Relaxed surfaces of AgSi2P3 (Cc)

Miller indices refer to the conventional cell with roughly a = 6.6 Å, b = 11.4 Å, c = 6.6 Å, beta = 109.5°. A slab's termination, or an adsorbate's site, needn't be the most stable one. Unless it was free, the lattice is the bulk crystal's, which may come from another functional.

A (101) slab (12 Ag, 36 P and 24 Si atoms), relaxed in r2SCAN with the first 24 atoms held:
72
Lattice="10.5656 0 0 0 11.4976 0 0 0 24.1165" pbc="T T F"
P 7.905 1.143 11.026
Si 1.347 2.819 11.036
Si 6.629 2.93 11.036
P 2.622 4.606 11.026
P 7.968 8.466 11.031
P 2.686 8.78 11.031
P 2.542 0.897 11.177
P 7.824 4.852 11.177
Ag 1.359 6.705 11.151
Si 6.499 6.722 11.152
Si 1.217 10.525 11.152
Ag 6.642 10.542 11.151
P 5.306 2.718 12.944
P 0.023 3.031 12.944
P 5.243 6.892 12.939
Si 9.25 8.567 12.95
Si 3.967 8.679 12.95
P 10.526 10.355 12.939
Si 3.837 0.973 13.065
Ag 9.263 0.956 13.064
Ag 3.98 4.793 13.064
Si 9.12 4.776 13.065
P 10.445 6.646 13.09
P 5.162 10.601 13.09
P 2.548 1.235 6.448
P 7.831 4.514 6.448
P 2.788 8.4 7.278
P 8.071 8.846 7.278
P 7.99 0.95 7.381
P 2.707 4.799 7.381
Ag 6.979 6.581 7.465
Ag 1.697 10.665 7.465
Si 1.791 2.706 7.741
Si 7.074 3.043 7.741
Si 1.649 6.697 8.026
Si 6.932 10.549 8.026
Ag 3.582 1.11 8.828
Ag 8.865 4.638 8.828
P 10.327 6.666 9.041
P 5.044 10.581 9.041
Si 3.969 8.603 9.126
Si 9.251 8.643 9.126
P 0.048 2.758 9.207
P 5.331 2.991 9.207
Si 9.246 0.934 9.268
Si 3.963 4.814 9.268
P 5.255 6.71 9.257
P 10.538 10.536 9.257
P 2.669 8.516 14.8
P 7.952 8.731 14.8
P 2.52 1.057 14.867
Si 1.233 2.883 14.89
Si 6.516 2.866 14.89
P 7.803 4.692 14.867
P 7.722 0.929 15.002
P 2.439 4.82 15.002
Si 1.199 6.734 15.013
Si 6.482 10.513 15.013
Ag 6.31 6.689 15.167
Ag 1.027 10.557 15.167
Si 4.461 8.279 16.164
Si 9.744 8.968 16.164
Si 9.542 0.929 16.262
Si 4.259 4.819 16.262
Ag 4.308 0.787 16.539
Ag 9.59 4.962 16.539
P 0.103 2.727 16.792
P 5.386 3.022 16.792
P 0.164 7.122 16.916
P 5.446 10.124 16.916
P 5.007 6.551 17.38
P 10.29 10.695 17.38

A (010) slab (4 Ag, 12 P and 8 Si atoms), relaxed in r2SCAN with the first 8 atoms held:
24
Lattice="6.4893 0 0 2.0442 6.2299 0 0 0 24.1034" pbc="T T F"
P 3.205 0.057 10.909
Si 3.166 2.241 11.079
Ag 7.548 5.441 11.096
P 1.006 3.003 11.155
P 4.251 3.003 12.949
Si 6.411 2.241 13.024
Ag 4.303 5.441 13.007
P 6.45 0.057 13.194
P 5.234 6.009 7.109
P 7.316 3.135 7.324
Ag 3.013 2.131 7.669
Si 7.093 5.217 7.905
P 0.094 0.09 9.02
Si 4.302 5.527 9.061
Si 6.461 2.398 9.21
P 4.321 3.225 9.376
P 1.076 3.225 14.727
Si 3.216 2.398 14.893
Si 7.546 5.527 15.042
P 3.339 0.09 15.083
Si 3.848 5.217 16.199
Ag 6.258 2.131 16.434
P 4.071 3.135 16.779
P 1.99 6.009 16.994

A (13-3) slab (12 Ag, 36 P and 24 Si atoms), relaxed in r2SCAN with the first 24 atoms held:
72
Lattice="11.3919 0 0 3.8431 10.8315 0 0 0 24.0327" pbc="T T F"
Si 0.314 0.63 11.027
Ag 4.134 0.748 10.987
P 9.905 1.885 11.001
P 6.178 2.08 11.044
Ag 4.154 6.168 10.989
P 9.872 7.323 10.967
Si 8.038 0.741 11.082
P 2.096 2.13 11.121
Si 7.876 6.125 11.082
Si 11.843 6.178 11.096
P 6.139 7.582 11.103
P 13.539 7.563 11.182
Si 5.975 3.35 12.91
Ag 9.794 3.469 12.87
P 4.173 4.606 12.884
P 11.838 4.8 12.927
Ag 9.815 8.888 12.872
P 4.14 10.044 12.851
Si 2.306 3.461 12.965
P 7.756 4.851 13.005
Si 13.536 8.845 12.965
Si 6.112 8.898 12.98
P 11.799 10.302 12.987
P 7.807 10.283 13.066
P 9.808 1.678 6.686
P 13.923 7.176 6.811
P 10.325 7.766 7.115
P 1.992 2.33 7.247
P 6.282 2.366 7.185
P 5.943 7.521 7.363
Ag 4.151 1.159 7.62
Ag 8.224 6.542 7.566
Si 7.991 1.157 7.81
Si 11.601 1.2 7.869
Si 12.092 6.692 7.866
Si 4.198 6.353 7.985
Ag 9.887 3.128 8.864
Ag 13.678 8.629 8.911
P 8.066 10.025 9.032
Si 9.856 8.719 9.065
Si 6.242 8.807 9.138
Si 2.173 3.382 9.174
Si 6.24 3.389 9.157
P 4.194 4.483 9.157
P 11.857 4.898 9.236
P 4.285 10.174 9.189
P 7.972 4.775 9.251
P 11.711 10.229 9.267
P 5.987 1.958 14.762
P 2.218 2.126 14.814
Si 11.647 6.2 14.766
P 9.809 7.395 14.807
P 5.992 7.502 14.833
P 13.572 7.574 14.827
Si 4.039 0.693 14.887
Si 7.915 0.738 14.898
P 9.822 1.95 14.914
Si 7.966 6.177 14.894
Ag 0.339 0.366 15.121
Ag 4.028 5.755 15.144
Si 9.763 3.854 15.925
Si 5.919 9.349 16.198
Si 2.367 3.875 16.269
Si 13.645 9.333 16.251
Ag 9.724 9.257 16.384
Ag 5.814 3.723 16.48
P 11.714 4.839 16.562
P 7.993 4.887 16.695
P 11.855 10.462 16.826
P 7.654 10.543 16.883
P 4.098 9.896 17.328
P 3.826 4.708 17.522

A (11-1) slab (6 Ag, 18 P and 12 Si atoms), relaxed in r2SCAN with the first 12 atoms held:
36
Lattice="6.6179 0 0 2.2458 7.3162 0 0 0 27.636" pbc="T T F"
P 5.393 2.433 12
P 6.226 6.022 12.031
Ag 1.975 5.44 12.301
Si 0.925 1.763 12.424
P 2.095 3.287 13.477
P 3.08 7.146 13.651
Si 4.164 2.677 13.89
Si 5.19 6.365 13.936
P 4.212 0.67 15.031
P 5.063 4.411 15.162
Ag 7.434 3.825 15.499
Si 6.354 0.156 15.636
P 2.599 2.191 7.139
P 4.682 7.272 7.342
Ag 4.899 2.726 7.763
P 5.813 0.489 8.366
Si 6.428 6.438 8.513
P 6.502 4.206 8.875
Si 1.991 3.176 9.097
Si 3.348 6.99 9.132
P 3.196 4.92 10.173
P 1.942 1.358 10.464
Ag 4.452 0.635 10.557
Si 5.335 4.402 10.843
P 0.579 1.781 16.818
P 2.001 5.503 16.79
Ag 2.954 1.159 17.112
Si 4.148 4.861 17.208
P 5.381 6.298 18.295
P 4.117 2.94 18.374
Si 6.16 2.012 18.791
Si 7.491 5.793 18.763
P 7.427 3.712 19.827
Ag 1.683 0.027 19.935
Si 2.579 2.35 19.862
P 5.866 0.193 20.145
